Relaxed structures: ZnMoO4

One point defect at a time was put into ZnMoO4: Zn vacancy (site 2 of 2); Mo vacancy (site 2 of 2); Kr interstitial. The perfect cell has 24 atoms. Its lattice was held, and the atoms relaxed.

ZnMoO4 (C2/m), relaxed in r2SCAN+SOC (our DFT code):
{"group": "C2/m", "cell": {"a": 10.3, "b": 9.296, "c": 7.026, "beta": 107.11}, "sites": [["Mo", "4h", 0, 0.2496, 0.5], ["Mo", "4i", 0.2305, 0.5, 0.0959], ["O", "4i", 0.141, 0, 0.0393], ["O", "4i", 0.1982, 0, 0.6436], ["O", "8j", 0.0414, 0.1526, 0.3027], ["O", "8j", 0.1346, 0.3444, 0.0289], ["O", "8j", 0.1418, 0.3553, 0.6091], ["Zn", "4g", 0, 0.1811, 0], ["Zn", "4i", 0.2025, 0, 0.3574]]}

ZnMoO4 (C2/m), relaxed in vdW-DF-cx (SIESTA):
{"group": "C2/m", "cell": {"a": 10.322, "b": 9.332, "c": 7.061, "beta": 107.16}, "sites": [["Mo", "4h", 0, 0.2483, 0.5], ["Mo", "4i", 0.2316, 0.5, 0.0956], ["O", "4i", 0.1394, 0, 0.0399], ["O", "4i", 0.1952, 0, 0.6432], ["O", "8j", 0.042, 0.1515, 0.3021], ["O", "8j", 0.1354, 0.3435, 0.0277], ["O", "8j", 0.1424, 0.3543, 0.6121], ["Zn", "4g", 0, 0.1798, 0], ["Zn", "4i", 0.2023, 0, 0.3575]]}

A neutral Zn vacancy (site 2 of 2) in ZnMoO4 (C2/m), 24-atom cell, relaxed in HSE06 (our DFT code):
23
Lattice="5.1732 -4.683 0.0282 5.1732 4.683 0.0282 -2.0312 0 6.7148" pbc="T T T"
O 6.4 -1.384 0.084
O 1.224 0.067 0.07
Zn 5.195 2.994 0.086
O 6.519 1.466 0.235
Mo 7.332 -0.017 0.604
O 4.508 -2.785 1.901
O 4.705 2.801 2.096
O 7.539 -0.111 2.316
O 3.525 0.265 2.815
Mo 4.265 1.874 3.466
Mo 4.476 -2.408 3.583
O 3.185 -0.872 3.571
O 5.757 -1.365 4.032
Zn 7.256 -0.076 4.312
O 0.399 0.685 4.25
O 5.674 1.378 4.265
O 3.338 2.895 4.602
O 3.191 -3.113 4.65
Mo 0.757 0.22 5.961
O 1.583 -1.282 6.14
O 6.925 -0.053 6.478
Zn 2.911 -2.791 6.641
O 1.669 1.526 6.621

A neutral Zn vacancy (site 2 of 2) in ZnMoO4 (C2/m), 24-atom cell, relaxed in PBEsol (our DFT code):
23
Lattice="5.1423 -4.6432 -0.0034 5.1423 4.6432 -0.0034 -2.0599 0 6.7108" pbc="T T T"
O 6.359 -1.375 0.014
O 1.209 0.093 0.089
Zn 5.173 2.988 0.065
O 6.499 1.502 0.211
Mo 7.305 -0.008 0.561
O 4.432 -2.773 1.824
O 4.697 2.801 2.066
O 7.505 -0.14 2.286
O 3.444 0.267 2.758
Mo 4.211 1.866 3.436
Mo 4.408 -2.395 3.529
O 3.106 -0.872 3.537
O 5.71 -1.343 3.964
O 0.352 0.659 4.214
Zn 7.19 -0.084 4.264
O 5.609 1.331 4.268
O 3.112 -3.086 4.624
O 3.291 2.9 4.594
Mo 0.718 0.217 5.942
O 1.535 -1.305 6.121
O 6.875 -0.067 6.417
Zn 2.877 -2.795 6.611
O 1.652 1.533 6.593

A neutral Zn vacancy (site 2 of 2) in ZnMoO4 (C2/m), 24-atom cell, relaxed in r2SCAN (our DFT code):
23
Lattice="5.1503 -4.648 -0.0033 5.1503 4.648 -0.0033 -2.063 0 6.7168" pbc="T T T"
O 6.366 -1.381 0.012
O 1.215 0.091 0.087
Zn 5.184 2.99 0.065
O 6.509 1.495 0.216
Mo 7.31 -0.017 0.564
O 4.432 -2.771 1.835
O 4.721 2.823 2.077
O 7.507 -0.15 2.289
O 3.466 0.273 2.721
Mo 4.224 1.874 3.429
Mo 4.407 -2.388 3.535
O 3.114 -0.846 3.542
O 5.714 -1.356 3.987
O 0.354 0.654 4.225
Zn 7.195 -0.086 4.27
O 5.613 1.327 4.262
O 3.12 -3.09 4.625
O 3.298 2.894 4.591
Mo 0.724 0.217 5.952
O 1.538 -1.305 6.129
O 6.878 -0.066 6.428
Zn 2.874 -2.804 6.618
O 1.656 1.535 6.603

A neutral Zn vacancy (site 2 of 2) in ZnMoO4 (C2/m), 24-atom cell, relaxed in r2SCAN+SOC (our DFT code):
23
Lattice="5.1501 -4.6479 -0.003 5.1501 4.6479 -0.003 -2.0626 0 6.7164" pbc="T T T"
O 6.365 -1.381 0.013
O 1.215 0.091 0.087
Zn 5.184 2.99 0.065
O 6.508 1.495 0.216
Mo 7.309 -0.016 0.564
O 4.432 -2.771 1.835
O 4.721 2.823 2.077
O 7.506 -0.149 2.289
O 3.466 0.273 2.721
Mo 4.224 1.874 3.429
Mo 4.407 -2.388 3.535
O 3.114 -0.845 3.542
O 5.715 -1.357 3.987
O 0.355 0.654 4.226
Zn 7.195 -0.086 4.27
O 5.614 1.327 4.261
O 3.121 -3.09 4.625
O 3.298 2.894 4.59
Mo 0.725 0.217 5.952
O 1.538 -1.305 6.129
O 6.878 -0.065 6.428
Zn 2.875 -2.804 6.619
O 1.656 1.535 6.603

A neutral Mo vacancy (site 2 of 2) in ZnMoO4 (C2/m), 24-atom cell, relaxed in HSE06 (our DFT code):
23
Lattice="5.1732 -4.683 0.0282 5.1732 4.683 0.0282 -2.0312 0 6.7148" pbc="T T T"
O 3.352 -2.206 0.133
O 6.007 1.529 0.073
O 6.434 -1.138 0.245
O 1.464 0.131 0.233
Mo 7.259 0.368 0.509
O 5.137 -3.146 2.144
Zn 1.668 0.164 2.2
O 7.487 0.44 2.228
O 5.236 3.469 2.213
O 3.035 1.629 2.391
O 3.118 -1.068 2.814
Mo 4.265 2.455 3.296
Mo 4.295 -2.193 3.408
O 5.342 1.346 4.068
O 5.578 -1.339 4.16
Zn 7.021 0.159 4.284
O 3.383 3.409 4.522
O 3.441 -3.132 4.679
O 0.846 -1.317 5.861
O 0.734 -0.036 6.341
O 6.88 -0.05 6.416
Zn 3.269 3.329 6.594
Zn 3.238 -2.747 6.712

A neutral Mo vacancy (site 2 of 2) in ZnMoO4 (C2/m), 24-atom cell, relaxed in PBEsol (our DFT code):
23
Lattice="5.1423 -4.6432 -0.0034 5.1423 4.6432 -0.0034 -2.0599 0 6.7108" pbc="T T T"
O 5.937 1.555 0.045
O 3.353 -2.26 0.113
O 6.362 -1.126 0.182
O 1.391 0.182 0.219
Mo 7.213 0.384 0.459
O 5.088 -3.141 2.095
Zn 1.631 0.187 2.167
O 7.435 0.44 2.198
O 5.229 3.441 2.19
O 2.962 1.65 2.348
O 3.084 -1.016 2.75
Mo 4.219 2.443 3.275
Mo 4.237 -2.18 3.364
O 5.548 -1.35 4.136
O 5.276 1.303 4.074
Zn 6.949 0.148 4.233
O 3.357 3.411 4.513
O 3.347 -3.102 4.64
O 0.838 -1.296 5.819
O 0.769 -0.075 6.278
O 6.804 -0.089 6.362
Zn 3.189 3.322 6.601
Zn 3.225 -2.772 6.676

A neutral Mo vacancy (site 2 of 2) in ZnMoO4 (C2/m), 24-atom cell, relaxed in r2SCAN (our DFT code):
23
Lattice="5.1503 -4.648 -0.0033 5.1503 4.648 -0.0033 -2.063 0 6.7168" pbc="T T T"
O 5.935 1.53 0.044
O 3.334 -2.22 0.107
O 6.388 -1.149 0.178
O 1.418 0.164 0.219
Mo 7.217 0.368 0.46
O 5.097 -3.14 2.093
Zn 1.648 0.19 2.181
O 7.442 0.434 2.197
O 5.258 3.442 2.206
O 2.981 1.667 2.33
O 3.118 -1.004 2.771
Mo 4.234 2.444 3.276
Mo 4.259 -2.183 3.375
O 5.274 1.287 4.072
O 5.58 -1.376 4.152
Zn 6.962 0.147 4.235
O 3.358 3.406 4.511
O 3.356 -3.106 4.642
O 0.81 -1.291 5.816
O 0.716 -0.027 6.297
O 6.827 -0.064 6.38
Zn 3.199 3.31 6.589
Zn 3.188 -2.77 6.676

A neutral Mo vacancy (site 2 of 2) in ZnMoO4 (C2/m), 24-atom cell, relaxed in r2SCAN+SOC (our DFT code):
23
Lattice="5.1501 -4.6479 -0.003 5.1501 4.6479 -0.003 -2.0626 0 6.7164" pbc="T T T"
O 5.935 1.529 0.044
O 3.333 -2.22 0.108
O 6.388 -1.149 0.18
O 1.418 0.164 0.219
Mo 7.217 0.369 0.461
O 5.097 -3.14 2.093
Zn 1.648 0.19 2.181
O 7.442 0.435 2.197
O 5.258 3.442 2.205
O 2.981 1.668 2.33
O 3.118 -1.005 2.771
Mo 4.234 2.444 3.276
Mo 4.259 -2.183 3.375
O 5.274 1.287 4.072
O 5.579 -1.376 4.152
Zn 6.962 0.147 4.235
O 3.359 3.406 4.511
O 3.356 -3.106 4.643
O 0.809 -1.294 5.816
O 0.714 -0.027 6.295
O 6.827 -0.064 6.38
Zn 3.2 3.31 6.589
Zn 3.188 -2.77 6.677

A neutral Mo vacancy (site 2 of 2) in ZnMoO4 (C2/m), 24-atom cell, relaxed in vdW-DF-cx (SIESTA):
23
Lattice="5.1612 -4.666 -0.0076 5.1612 4.666 -0.0076 -2.0731 0 6.7501" pbc="T T T"
O 5.865 1.493 -0.003
O 3.289 -2.219 0.153
O 6.406 -1.184 0.178
O 1.381 0.204 0.211
Mo 7.202 0.372 0.437
O 5.087 -3.188 2.127
Zn 1.695 0.192 2.172
O 7.419 0.465 2.189
O 5.344 3.415 2.206
O 2.977 1.747 2.271
O 3.232 -0.935 2.792
Mo 4.25 2.454 3.272
Mo 4.293 -2.195 3.424
O 5.223 1.238 4.105
Zn 6.969 0.144 4.244
O 5.659 -1.474 4.251
O 3.406 3.452 4.52
O 3.302 -3.096 4.659
O 0.817 -1.273 5.823
O 0.747 -0.014 6.271
O 6.844 -0.034 6.411
Zn 3.195 3.316 6.636
Zn 3.138 -2.822 6.729

A neutral Kr interstitial in ZnMoO4 (C2/m), 24-atom cell, relaxed in HSE06 (our DFT code):
25
Lattice="5.1732 -4.683 0.0282 5.1732 4.683 0.0282 -2.0312 0 6.7148" pbc="T T T"
Zn 5.246 -2.917 0.046
Zn 5.246 2.917 0.046
O 6.712 -1.477 0.218
O 6.712 1.477 0.218
O 1.523 0 0.313
Mo 7.477 0 0.72
Kr 4.815 0 1.742
O 4.926 -3.179 2.042
O 4.926 3.179 2.042
Zn 1.347 0 2.379
O 7.669 0 2.473
O 2.754 -1.473 2.883
O 2.754 1.473 2.883
Mo 4.105 -2.395 3.455
Mo 4.105 2.395 3.455
O 5.314 -1.409 4.207
O 0.544 0 4.215
O 5.314 1.409 4.207
Zn 6.901 0 4.402
O 3.359 -3.338 4.77
O 3.359 3.338 4.77
Mo 0.951 0 5.91
O 1.867 -1.434 6.192
O 1.867 1.434 6.192
O 7.019 0 6.549

A neutral Kr interstitial in ZnMoO4 (C2/m), 24-atom cell, relaxed in PBEsol (our DFT code):
25
Lattice="5.1423 -4.6432 -0.0034 5.1423 4.6432 -0.0034 -2.0599 0 6.7108" pbc="T T T"
Zn 5.212 -2.895 0.015
Zn 5.212 2.895 0.015
O 6.675 -1.493 0.176
O 6.675 1.493 0.176
O 1.493 0 0.307
Mo 7.436 0 0.691
Kr 4.796 0 1.713
O 4.906 -3.161 1.98
O 4.906 3.161 1.98
Zn 1.331 0 2.358
O 7.651 0 2.465
O 2.711 -1.461 2.836
O 2.711 1.461 2.836
Mo 4.064 -2.406 3.418
Mo 4.064 2.406 3.418
O 5.278 -1.405 4.183
O 0.464 0 4.159
O 5.278 1.405 4.183
Zn 6.817 0 4.363
O 3.288 -3.315 4.762
O 3.288 3.315 4.762
Mo 0.882 0 5.878
O 1.811 -1.442 6.161
O 1.811 1.442 6.161
O 6.95 0 6.497

A neutral Kr interstitial in ZnMoO4 (C2/m), 24-atom cell, relaxed in r2SCAN (our DFT code):
25
Lattice="5.1503 -4.648 -0.0033 5.1503 4.648 -0.0033 -2.063 0 6.7168" pbc="T T T"
Zn 5.224 -2.899 0.015
Zn 5.224 2.899 0.015
O 6.691 -1.491 0.186
O 6.691 1.491 0.186
O 1.51 0 0.307
Mo 7.457 0 0.693
Kr 4.784 0 1.709
O 4.901 -3.16 1.984
O 4.901 3.16 1.984
Zn 1.326 0 2.357
O 7.656 0 2.466
O 2.702 -1.469 2.854
O 2.702 1.469 2.854
Mo 4.066 -2.403 3.425
Mo 4.066 2.403 3.425
O 5.285 -1.407 4.185
O 0.467 0 4.163
O 5.285 1.407 4.185
Zn 6.832 0 4.368
O 3.305 -3.32 4.767
O 3.305 3.32 4.767
Mo 0.893 0 5.875
O 1.82 -1.444 6.146
O 1.82 1.444 6.146
O 6.962 0 6.499

A neutral Kr interstitial in ZnMoO4 (C2/m), 24-atom cell, relaxed in r2SCAN+SOC (our DFT code):
25
Lattice="5.1501 -4.6479 -0.003 5.1501 4.6479 -0.003 -2.0626 0 6.7164" pbc="T T T"
Zn 5.224 -2.898 0.015
Zn 5.224 2.898 0.015
O 6.691 -1.491 0.186
O 6.691 1.491 0.186
O 1.51 0 0.307
Mo 7.457 0 0.693
Kr 4.783 0 1.71
O 4.9 -3.16 1.984
O 4.9 3.16 1.984
Zn 1.326 0 2.357
O 7.655 0 2.466
O 2.702 -1.469 2.855
O 2.702 1.469 2.855
Mo 4.066 -2.403 3.425
Mo 4.066 2.403 3.425
O 5.285 -1.407 4.186
O 0.467 0 4.162
O 5.285 1.407 4.186
Zn 6.832 0 4.368
O 3.306 -3.32 4.767
O 3.306 3.32 4.767
Mo 0.893 0 5.875
O 1.821 -1.444 6.146
O 1.821 1.444 6.146
O 6.962 0 6.499
